Relaxed structures from a DFT study of the reaction O-MoOCl3* + NH3 → O-MoOCl2(NH2)* + HCl (co-reactant's ligand exchange; following O-H* + MoOCl4 → O-MoOCl3* + HCl; the grafted Mo is bonded to one O of the surface) on α-cristobalite SiO2(101) with 4.9 single silanols per nm²

They can include metastable forms and reference structures, such as a clean host or a free molecule. Learned potentials proposed many of the starting structures, and made any amorphous part.

A slab (Cl2H17MoNO65Si32), relaxed in r2SCAN+rVV10 with the first 40 atoms held:
118
Lattice="12.8567 0 0 -2.0524 12.6918 0 0 0 25" pbc="T T F"
H 7.08 2.814 6
H 3.353 5.987 6
H -0.375 9.16 6
H 8.755 12.333 6
H 1.73 0.184 6.474
H 10.859 3.357 6.474
H 7.132 6.53 6.474
H 3.405 9.703 6.474
O 5.86 1.102 7.332
O 2.133 4.275 7.332
O 11.262 7.448 7.332
O 7.535 10.621 7.332
Si 6.589 2.542 7.355
Si 2.862 5.715 7.355
Si -0.866 8.888 7.355
Si 8.264 12.061 7.355
Si 2.254 0.295 7.843
O 9.267 0.518 7.774
Si 11.383 3.467 7.843
O 5.539 3.691 7.774
Si 7.656 6.64 7.843
O 1.812 6.864 7.774
Si 3.929 9.813 7.843
O 10.941 10.037 7.774
O 0 2.816 7.898
O 9.129 5.989 7.898
O 5.402 9.162 7.898
O 1.675 12.335 7.898
Si 5.232 0.017 8.345
O 2.383 1.84 8.29
Si 1.505 3.19 8.345
O 11.512 5.013 8.29
Si 10.634 6.363 8.345
O 7.785 8.186 8.29
Si 6.907 9.536 8.345
O 4.058 11.358 8.29
O 7.806 2.577 8.414
O 4.078 5.75 8.414
O 0.351 8.923 8.414
O 9.481 12.096 8.414
Si 9.101 1.716 8.85
Si 5.382 4.896 8.846
Si 10.78 11.239 8.85
O 10.408 2.668 8.865
O 6.681 5.851 8.864
Si 1.649 8.065 8.851
O 2.952 9.02 8.864
O -0.774 12.196 8.864
O 5.238 0.646 9.833
O 1.533 3.814 9.836
O 10.65 7.003 9.826
O 6.956 10.172 9.823
O 8.861 1.125 10.332
O 5.212 4.323 10.346
O 1.445 7.484 10.345
O 10.6 10.666 10.348
O 5.504 8.516 11.248
Si 4.646 0.373 11.304
O 0.122 2.139 11.267
Si 0.894 3.559 11.293
O 9.321 5.295 11.294
Si 10.045 6.743 11.299
Si 6.319 9.915 11.277
O 1.818 11.647 11.308
O 5.301 11.121 11.617
O 3.611 1.558 11.697
O -0.112 4.754 11.673
O 9.002 7.918 11.67
Si 9.433 1.286 11.838
O 10.901 0.621 11.923
Si 5.762 4.537 11.854
Si 1.992 7.647 11.86
Si -1.745 10.839 11.873
O 3.466 7.009 12.003
O 7.216 3.886 12.059
O -0.27 10.21 12.067
O 9.586 2.841 12.233
Si 12.402 1.058 12.326
O 5.867 6.092 12.262
Si 4.986 7.442 12.347
O 2.128 9.207 12.269
O -1.616 12.399 12.297
O 5.836 0.421 12.39
O 2.085 3.567 12.399
Si 8.764 4.226 12.383
O 11.245 6.792 12.379
O 7.478 9.904 12.397
Si 1.269 10.566 12.389
Si 3.445 2.777 12.73
O 4.706 3.761 12.809
Si -0.326 5.912 12.793
O 0.984 6.862 12.848
Si 8.809 9.07 12.804
O 10.081 10.067 12.837
Si 5.092 12.236 12.772
O 8.439 0.507 12.851
O 12.49 1.783 13.774
O 5.196 8.027 13.847
O 8.889 4.826 13.88
O 1.537 11.131 13.894
H 5.01 8.955 14.026
H 9.774 4.99 14.227
O -0.7 5.276 14.235
O 4.827 11.495 14.197
O 3.308 2.164 14.258
O 8.673 8.458 14.29
H 0.895 11.714 14.315
H 7.907 7.906 14.472
H 3.9 11.474 14.464
H 12.595 1.235 14.557
H -0.152 4.581 14.619
O 1.13 3.377 15.822
Cl 1.622 0.34 15.915
Mo 2.565 2.514 15.916
Cl 4.003 4.227 16.337
N 3.021 1.958 17.739
H 2.769 1.061 18.12
H 3.651 2.483 18.324
